Relaxed structures: amorphous Si62Al22Y16 oxide

A learned potential made each cell by melting and quenching, and DFT then relaxed it at 0 K.

A cell of the glass, with its volume free (Al8O65Si22Y6), relaxed in r2SCAN+rVV10:
101
Lattice="11.1347 0 0 0 11.1347 0 0 0 11.1347" pbc="T T T"
Si 4.655 9.208 0.341
Si 1.679 1.502 0.534
Si 1.988 4.308 0.582
Y 4.549 6.165 0.632
O 9.348 6.585 0.63
O 8.384 3.957 0.927
O 5.631 8.079 1.013
O 8.043 9.072 1.067
Si 9.336 9.979 1.307
O 1.847 2.871 1.356
O 1.639 0.253 1.496
O 4.921 2.747 1.466
O 10.64 9.038 1.52
O 3.771 9.874 1.519
O 2.385 5.434 1.716
O 6.575 5.888 1.79
Al 10.022 7.468 1.98
Si 7.664 4.671 2.149
Si 2.745 10.666 2.441
O 6.647 1.151 2.743
Si 5.753 2.493 2.83
O 9.182 10.83 2.756
O 0.107 6.306 2.87
O 6.793 3.704 3.099
Si 1.748 6.062 3.091
O 3.593 0.6 3.245
O 8.648 5.506 3.181
O 2.688 7.379 3.201
O 8.996 8.062 3.4
O 1.911 9.81 3.514
Al 8.055 0.832 3.639
Y 6.969 7.221 3.563
Al 10.105 5.555 4.141
O 4.838 2.5 4.188
Al 9.153 9.635 4.175
O 1.987 5.102 4.349
Si 2.228 8.483 4.339
O 5.941 8.793 4.517
O 8.951 1.926 4.571
O 10.586 3.986 4.554
Si 4.075 1.155 4.687
O 7.73 10.587 4.802
O 0.933 7.777 4.956
O 5.205 0.173 5.334
Si 9.953 2.815 5.433
O 6.839 5.997 5.415
O 10.333 9.496 5.372
Si 6.235 10.078 5.392
O 3.322 8.659 5.492
O 4.311 4.911 5.554
O 9.978 6.566 5.595
O 2.833 1.324 5.658
Si 2.696 5.01 5.835
Si 10.749 8.034 5.899
O 11.087 1.966 6.205
Si 5.525 5.664 6.313
Al 1.639 2.16 6.542
O 9.058 3.61 6.661
O 2.099 3.809 6.675
O 2.494 6.399 6.654
O 8.467 8.257 6.73
O 4.978 7.098 6.846
Si 3.476 7.702 6.818
O 6.368 9.838 7.051
Y 8.355 6.06 7.215
O 0.06 8.085 7.445
O 6.147 4.847 7.566
Si 7.503 8.899 7.824
O 7.76 1.674 8.116
Si 8.708 2.92 8.111
O 3.178 8.566 8.085
O 4.055 0.704 8.269
O 1.517 1.468 8.344
O 10.415 0.081 8.731
O 7.162 7.629 8.76
Y 6.08 0.499 8.889
O 10.178 2.724 8.888
O 9.933 6.252 8.874
O 7.982 10.134 8.886
O 8.111 4.176 9.015
Si 10.859 7.59 8.953
Si 0.018 1.449 9.119
Si 2.781 0.576 9.153
Al 6.301 4.3 9.232
Al 2.415 8.642 9.605
Si 9.452 10.264 9.616
O 5.586 2.747 9.732
O 9.889 8.724 9.663
O 2.119 10.392 9.737
O 1.072 7.565 9.798
O 5.986 5.6 10.34
O 5.339 10.258 10.475
O 3.026 1.524 10.607
Y 9.77 4.757 10.612
O 0.419 1.548 10.681
O 3.612 8.101 10.785
O 3.404 4.279 10.888
O 0.702 4.623 10.897
Al 4.383 2.791 10.98
Y 7.462 7.434 10.956
O 9.412 10.933 11.099

A cell of the glass, with its volume free (Al8O65Si22Y6), relaxed in r2SCAN+rVV10:
101
Lattice="10.9588 0 0 0 10.9588 0 0 0 10.9588" pbc="T T T"
Y 8.041 0.648 0.026
O 5.033 6.138 0.236
Si 6.69 6.227 0.229
O 4.539 0.277 0.27
O 0.418 6.636 0.376
O 9.591 8.755 0.368
O 3.338 2.42 0.531
O 7.211 4.712 0.535
Al 5.03 9.54 0.538
Si 10.72 2.834 0.593
Si 1.771 9.505 0.66
O 6.78 10.115 0.739
O 3.242 8.884 0.773
O 1.819 0.151 0.892
O 6.146 2.374 0.879
Si 1.371 5.425 0.874
Si 4.67 1.636 1.076
O 0.424 4.169 1.219
Al 10.565 7.817 1.481
O 7.125 7.081 1.565
Si 6.623 3.77 1.695
O 10.155 1.855 1.76
O 1.007 8.815 1.931
O 2.237 5.867 2.143
O 8.331 0.182 2.258
O 5.146 9.27 2.35
Al 6.823 10.035 2.536
O 7.914 3.336 2.623
O 4.551 1.503 2.685
O 5.53 4.412 2.651
O 9.531 7.197 2.703
Si 9.512 0.957 2.982
Si 7.952 7.336 2.958
Y 3.305 8.668 3.166
O 7.523 8.772 3.592
O 10.604 10.931 3.64
Si 2.551 5.879 3.722
O 4.013 6.58 3.893
O 6.315 0.04 3.988
Si 5.345 1.313 4.075
Si 7.846 2.931 4.201
O 7.553 6.357 4.248
O 8.925 1.736 4.311
O 1.577 7.113 4.331
O 6.264 2.593 4.507
O 2.225 4.54 4.476
O 1.993 10.582 4.502
Y 5.557 5.129 4.712
Si 0.605 0.472 4.841
O 0.853 2.052 4.961
O 10.417 5.678 5.112
O 4.189 9.503 5.132
O 4.188 1.175 5.184
O 8.117 4.059 5.279
Al 8.732 5.655 5.408
Si 3.309 10.808 5.465
Si 0.626 6.651 5.584
Y 6.447 9.375 5.749
Al 2.406 4.377 6.221
O 4.123 4.525 6.268
O 10.911 7.967 6.292
O 10.954 0.322 6.391
O 6.917 0.365 6.647
Al 0.596 2.127 6.745
O 1.57 5.97 6.752
O 8.61 9.273 6.814
O 2.672 0.139 6.911
O 6.353 5.417 7.049
O 8.702 6.642 6.995
Si 9.552 8.05 7.181
O 1.813 3.18 7.259
O 5.49 8.294 7.376
Y 8.996 0.436 7.504
O 5.78 2.625 7.456
Al 5.19 4.208 7.613
Si 6.177 1.174 7.876
O 10.157 2.435 7.854
Al 7.58 5.779 8.224
O 4.912 0.278 8.322
Si 3.359 10.855 8.355
O 8.394 4.286 8.456
O 3.254 9.261 8.572
O 10.165 8.078 8.728
Si 4.576 8.273 8.697
Si 9.781 3.677 8.917
O 7.369 1.128 8.991
O 10.91 4.829 9.041
Y 1.149 6.522 8.96
O 3.655 6.852 8.98
O 4.584 4.409 9.224
O 2.519 0.787 9.37
O 9.622 10.615 9.505
O 7.273 6.595 9.731
Si 4.024 5.634 10.048
O 5.344 8.633 10.037
Si 10.268 9.217 9.965
O 0.948 9.18 10.209
O 9.516 2.982 10.449
O 0.9 2.186 10.643
O 2.458 5.326 10.578
Si 2.259 1.363 10.846

A cell of the glass, with its volume free (Al8O67Si23Y6), relaxed in r2SCAN+rVV10:
104
Lattice="11.3035 0 0 0 11.3035 0 0 0 11.3035" pbc="T T T"
O 8.552 0.703 0.198
Si 0.161 4.594 0.233
O 10.993 10.989 0.225
O 8.034 4.485 0.317
O 6.108 2.553 0.401
Al 4.422 3 0.458
O 4.102 4.87 0.546
O 8.711 6.977 0.714
O 4.859 9.34 0.894
Si 9.719 0.008 1.115
Si 0.957 7.483 1.082
O 10.802 3.467 1.189
O 0.704 5.803 1.211
O 2.533 7.528 1.246
O 3.592 2.243 1.775
O 9.316 9.909 1.832
O 6.787 8.228 2.118
Si 8.017 7.235 2.167
O 10.056 1.12 2.259
O 0.16 8.219 2.259
Si 5.662 9.426 2.323
Y 3.083 5.836 2.386
Si 10.659 2.574 2.52
O 6.424 10.84 2.548
O 5.425 3.715 2.836
O 7.688 5.792 2.853
Si 10.191 8.989 2.863
O 0.809 2.459 3.221
Si 4.219 2.716 3.155
O 9.151 7.743 3.251
Al 6.16 5.141 3.432
O 4.899 6.312 3.371
O 9.66 3.307 3.619
O 4.705 9.15 3.574
Al 6.395 0.635 3.851
O 3.053 3.637 3.908
O 4.768 1.508 4.102
O 10.63 9.861 4.094
O 7.633 1.777 4.233
O 2.312 6.82 4.343
Si 1.52 3.296 4.393
O 0.764 4.719 4.536
Y 9.135 5.472 4.717
Si 8.988 2.347 4.862
O 6.758 4.866 5.044
Y 4.416 7.646 4.994
O 9.99 1.19 5.32
Si 1.161 6.167 5.292
O 10.969 6.809 5.33
Al 10.024 10.787 5.406
O 6.031 11.233 5.475
O 1.522 2.502 5.762
Al 4.962 1.292 5.931
O 6.423 8.076 5.869
O 8.555 9.965 5.888
O 8.973 3.534 6.002
Al 6.823 9.788 6.139
Si 5.868 4.359 6.331
O 4.516 5.29 6.334
O 5.665 2.788 6.368
O 11.175 10.026 6.601
O 8.689 6.256 6.717
O 3.51 1.137 6.797
O 1.795 5.912 6.757
Y 9.806 8.156 6.792
Si 2.138 1.878 7.112
O 2.504 9.701 7.408
Al 3.338 5.854 7.54
O 4.061 7.578 7.494
O 1.108 0.717 7.616
O 6.703 4.829 7.635
Si 1.063 10.431 7.578
O 6.122 9.862 7.767
Y 6.768 7.081 7.853
Y 8.759 4.441 8.015
O 2.085 3.038 8.235
Si 3.27 8.659 8.43
O 8.271 8.712 8.362
O 10.9 7.641 8.485
Si 7.247 9.852 8.918
O 7.78 0.059 9.1
O 3.669 5.453 9.176
O 2.089 7.856 9.19
O 0.582 10.038 9.157
O 10.097 1.255 9.375
O 8.188 6.063 9.467
Si 0.571 8.316 9.498
O 4.126 9.312 9.624
O 7.916 2.693 9.717
Si 8.598 1.163 9.942
Si 2.161 2.785 9.866
Al 0.167 0.379 10.046
O 5.961 4.599 10.115
O 1.497 1.393 10.247
O 3.697 2.751 10.245
O 6.634 9.208 10.282
Si 4.648 5.514 10.432
O 1.325 4.004 10.612
O 10.294 5.224 10.6
O 5.167 7.079 10.616
Si 6.971 3.543 10.832
Si 5.153 8.727 10.752
Si 8.771 5.776 10.929
O 0.272 8.041 11.035

A cell of the glass, with its volume free (Al8O67Si23Y6), relaxed in r2SCAN+rVV10:
104
Lattice="11.1711 0 0 0 11.1711 0 0 0 11.1711" pbc="T T T"
O 6.598 8.302 0.127
Si 5.24 9.184 0.13
O 1.428 9.463 0.069
Si 1.512 7.731 0.242
O 11.108 7.471 0.603
O 9.193 3.582 0.864
Si 4.515 2.278 1.112
Al 8.448 5.184 1.335
Al 8.7 9.618 1.347
O 3.009 2.677 1.449
O 5.454 3.523 1.51
O 2.292 7.4 1.648
O 1.026 0.97 1.679
O 5.114 9.625 1.696
Al 0.743 10.463 1.69
Y 9.183 1.438 1.835
O 10.166 10.511 1.819
O 5.072 1.001 1.937
O 7.503 10.872 1.874
Si 10.281 7.23 2.011
O 8.913 8.055 2.018
O 9.898 5.677 2.244
Si 1.798 2.196 2.395
Si 5.921 10.875 2.359
O 7.269 5.039 2.544
O 0.766 3.353 2.694
Si 6.375 3.761 2.851
O 1.721 9.632 2.866
O 7.313 2.406 3.013
Si 1.698 8.043 3.052
O 0.139 7.61 3.207
O 2.541 1.657 3.777
O 9.84 1.692 3.829
Y 10.519 4.193 3.985
O 5.997 10.783 3.968
O 5.505 4.053 4.207
O 2.403 7.494 4.447
Si 2.512 0.762 5.097
Y 7.796 1.969 5.148
O 8.591 3.988 5.083
O 0.673 5.449 5.054
Al 10.834 1.077 5.161
O 5.109 7.026 5.162
O 3.663 10.764 5.217
O 1.072 0.039 5.294
Al 5.027 5.287 5.326
Si 1.929 6.268 5.499
Si 5.497 10.843 5.505
O 0.187 2.656 5.762
O 3.233 5.213 5.837
O 5.346 1.322 5.917
O 9.484 0.496 6.067
O 5.21 9.393 6.246
O 7.113 10.942 6.219
O 2.824 1.649 6.46
Si 5.508 7.797 6.509
Y 2.82 9.047 6.607
O 7.065 7.512 6.822
Y 8.188 4.83 6.922
O 5.895 5.165 6.861
O 1.682 7.09 6.888
O 9.038 9.17 6.913
Si 8.541 10.706 6.934
Si 4.31 1.75 7.118
O 7.754 2.575 7.309
Si 0.201 3.162 7.294
O 9.487 6.671 7.394
O 10.23 4.252 7.54
Al 3.11 4.442 7.482
Si 8.438 7.856 7.615
O 4.391 3.257 7.661
O 4.343 7.714 7.693
O 1.466 4.104 7.772
O 4.594 0.722 8.34
O 0.147 1.848 8.257
Y 0.175 6.026 8.447
O 2.275 9.607 8.542
O 8.655 11.082 8.5
Al 5.486 4.98 8.584
O 3.742 5.392 8.801
Si 7.613 2.685 8.917
O 6.85 4.095 9.134
O 8.022 7.861 9.165
O 10.921 9.832 9.231
Al 3.875 7.113 9.39
O 6.833 1.461 9.629
O 9.058 2.928 9.592
O 5.77 6.498 9.571
Si 1.307 10.132 9.674
Si 5.344 0.843 9.789
Si 9.548 10.587 9.756
Si 0.275 1.566 9.852
O 1.523 0.543 9.997
O 1.954 7.054 10.005
O 10.405 5.246 10.177
Si 7.111 7.121 10.314
O 5.443 10.555 10.435
O 10.154 0.758 10.5
Si 10.015 3.777 10.606
O 4.54 1.905 10.703
O 0.266 2.931 10.69
O 4.057 8.325 10.661
O 8.719 9.794 10.812
O 7.932 6.036 11.115

A cell of the glass, with its volume free (Al8O67Si23Y6), relaxed in r2SCAN+rVV10:
104
Lattice="11.1735 0 0 0 11.1735 0 0 0 11.1735" pbc="T T T"
O 9.437 2.415 0.234
O 0.619 4.943 0.327
O 3.798 1.817 0.476
Y 4.122 6.434 0.6
O 8.452 6.054 0.675
Si 3.483 0.245 0.761
O 6.566 7.895 0.839
Y 10.895 7.261 0.869
Si 0.797 9.978 1.081
Si 9.081 10.076 1.22
O 1.956 11.114 1.211
O 10.595 10.88 1.325
O 3.156 4.379 1.428
O 1.956 6.643 1.625
Si 3.841 2.939 1.655
Si 7.247 6.669 1.653
O 9.401 8.591 1.709
Al 1.18 4.951 1.996
O 5.88 5.754 1.968
O 4.479 11.055 2.026
O 8.294 0.014 2.142
O 3.748 8.253 2.095
Y 9.901 1.781 2.175
O 0.964 8.864 2.325
O 0.592 3.09 2.416
O 5.326 3.068 2.363
O 10.87 5.886 2.685
Si 2.245 7.891 2.742
Y 6.482 0.86 2.805
O 3.061 2.188 2.889
O 7.992 2.501 3.144
O 7.949 6.653 3.09
Al 4.2 9.642 3.055
Al 5.522 4.624 3.251
Si 1.75 2.833 3.525
Al 9.449 6.038 3.668
O 1.965 4.458 3.821
O 5.713 9.777 3.837
O 2.701 9.376 3.976
O 2.25 6.955 4.074
Si 8.033 3.375 4.515
O 6.677 4.296 4.533
O 9.289 4.413 4.462
O 4.379 5.329 4.463
O 10.153 1.451 4.674
Si 2.777 5.593 4.728
O 7.273 0.247 4.802
O 1.47 1.925 4.79
Si 6.587 9.985 5.181
O 9.388 6.671 5.339
O 7.792 8.934 5.263
Si 2.075 9.459 5.528
Al 8.719 0.887 5.6
O 0.449 9.694 5.58
Si 0.133 2.046 5.692
O 8.018 2.462 5.833
O 2.919 10.765 6.042
O 11.085 3.601 6.092
Al 9.882 5.04 6.239
Si 8.501 7.787 6.197
O 2.374 5.463 6.258
O 2.499 8.208 6.406
O 5.568 10.214 6.42
Y 6.112 5.391 6.452
O 9.367 10.879 6.627
O 7.212 7.08 6.836
Si 10.536 9.794 6.843
O 0.252 1.241 7.052
O 8.348 4.632 7.08
O 9.68 8.439 7.101
Si 4.167 10.757 7.075
Al 1.191 4.483 7.227
O 2.229 3.048 7.289
O 11.065 5.682 7.307
O 4.263 1.132 7.552
O 4.463 5.537 7.945
Y 2.72 6.996 8.079
O 0.335 10.132 8.134
Si 3.095 2.093 8.221
O 6.244 3.815 8.215
O 3.786 9.704 8.251
Si 7.887 3.815 8.402
Si 0.579 0.534 8.471
O 8.596 2.417 8.784
O 2.066 1.013 8.945
O 1.627 5.259 9.034
Si 4.877 4.387 9.061
O 3.927 3.087 9.203
O 10.84 3.569 9.402
O 10.679 0.975 9.587
O 8.112 4.749 9.687
O 8.059 7.484 9.669
Si 4.34 9.303 9.726
O 5.914 9.323 9.696
Si 9.846 2.333 9.872
Si 0.297 4.963 9.936
O 10.309 6.179 10.003
O 3.672 7.831 10.019
Si 8.664 6.141 10.212
O 5.115 5.069 10.464
Al 7.261 8.741 10.56
O 3.816 10.466 10.72
O 0.645 9.007 11.012
O 8.328 10.046 10.986

A cell of the glass, with its volume free (Al8O65Si22Y6), relaxed in r2SCAN+rVV10:
101
Lattice="11.1862 0 0 0 11.1862 0 0 0 11.1862" pbc="T T T"
O 9.058 8.544 0.157
Si 11.058 3.044 0.607
O 8.259 0.422 0.904
O 7.056 3.249 0.856
O 1.972 8.346 1.092
O 4.666 4.351 1.281
O 3.521 1.395 1.423
O 1.115 3.817 1.387
O 10.726 6.23 1.422
Al 9.914 7.685 1.386
O 9.907 2.631 1.593
Si 6.166 4.267 1.791
O 6.888 5.745 1.756
O 10.695 9.057 2.182
Al 0.606 5.284 2.296
Y 8.751 10.036 2.324
Y 3.12 3.562 2.393
Al 1.22 9.171 2.422
O 1.821 10.792 2.403
Y 8.052 2.029 2.478
O 8.49 7.699 2.599
O 2.243 5.743 2.744
Si 3.04 0.526 2.753
Si 7.72 6.353 2.991
O 6.923 11.162 3.008
O 6.369 3.589 3.268
O 4.315 11.037 3.487
O 8.672 5.213 3.627
O 9.584 0.371 3.664
O 2.498 1.731 3.82
O 0.067 4.61 3.799
O 4.081 7.311 3.884
Si 3.081 6.04 4.084
O 1.516 8.624 4.06
Si 5.802 10.768 4.069
O 6.629 6.609 4.207
O 9.338 2.796 4.329
O 3.949 4.673 4.276
Si 9.817 4.36 4.382
O 5.905 9.17 4.432
Si 5.444 7.661 4.694
Si 9.872 1.329 4.916
O 6.119 0.407 5.424
Si 1.875 1.318 5.361
O 0.237 1.535 5.376
Y 5.845 4.591 5.422
O 2.123 6.171 5.403
Si 1.551 9.411 5.43
O 2.099 10.896 5.393
O 9.763 4.737 5.944
O 6.848 2.864 5.953
O 8.761 0.98 6.095
O 0.047 9.394 6.14
O 5.261 7.138 6.204
Si 7.162 1.341 6.292
O 2.787 1.957 6.492
O 2.574 8.566 6.468
O 9.41 7.316 6.633
Si 2.026 7.038 6.725
Si 9.31 5.732 7.083
Si 10.582 8.304 7.143
O 4.614 4.16 7.403
O 7.723 5.563 7.44
O 0.582 7.216 7.393
O 6.59 1.103 7.789
O 2.934 6.444 7.922
Y 4.396 1.957 7.965
Y 4.712 8.055 8.075
O 5.252 9.963 8.158
O 10.166 5.352 8.395
O 0.717 0.656 8.529
O 10.08 9.144 8.469
O 0.874 3.39 8.751
Si 4.896 4.657 8.92
O 5.68 6.114 8.939
Si 7.346 6.111 8.976
Al 6.217 11.075 9.009
O 7.678 7.677 9.065
Al 0.066 10.413 9.267
Si 1.222 1.91 9.402
Si 0.04 4.652 9.391
O 5.742 3.438 9.518
Si 2.612 6.209 9.542
O 2.846 1.736 9.653
Al 8.693 8.946 9.73
O 7.712 10.485 9.726
O 3.572 4.947 9.829
O 1.095 5.837 9.828
O 8.303 1.954 9.918
O 1.206 9.286 9.852
O 5.217 0.86 10.019
O 7.835 5.026 10.017
O 3.198 7.646 10.079
Al 7.341 3.361 10.312
O 10.039 10.983 10.321
Si 8.635 0.516 10.536
O 10.469 4.101 10.685
Al 3.739 0.729 10.912
O 0.598 1.873 10.913
Si 2.407 8.953 10.872
O 3.393 10.215 10.964
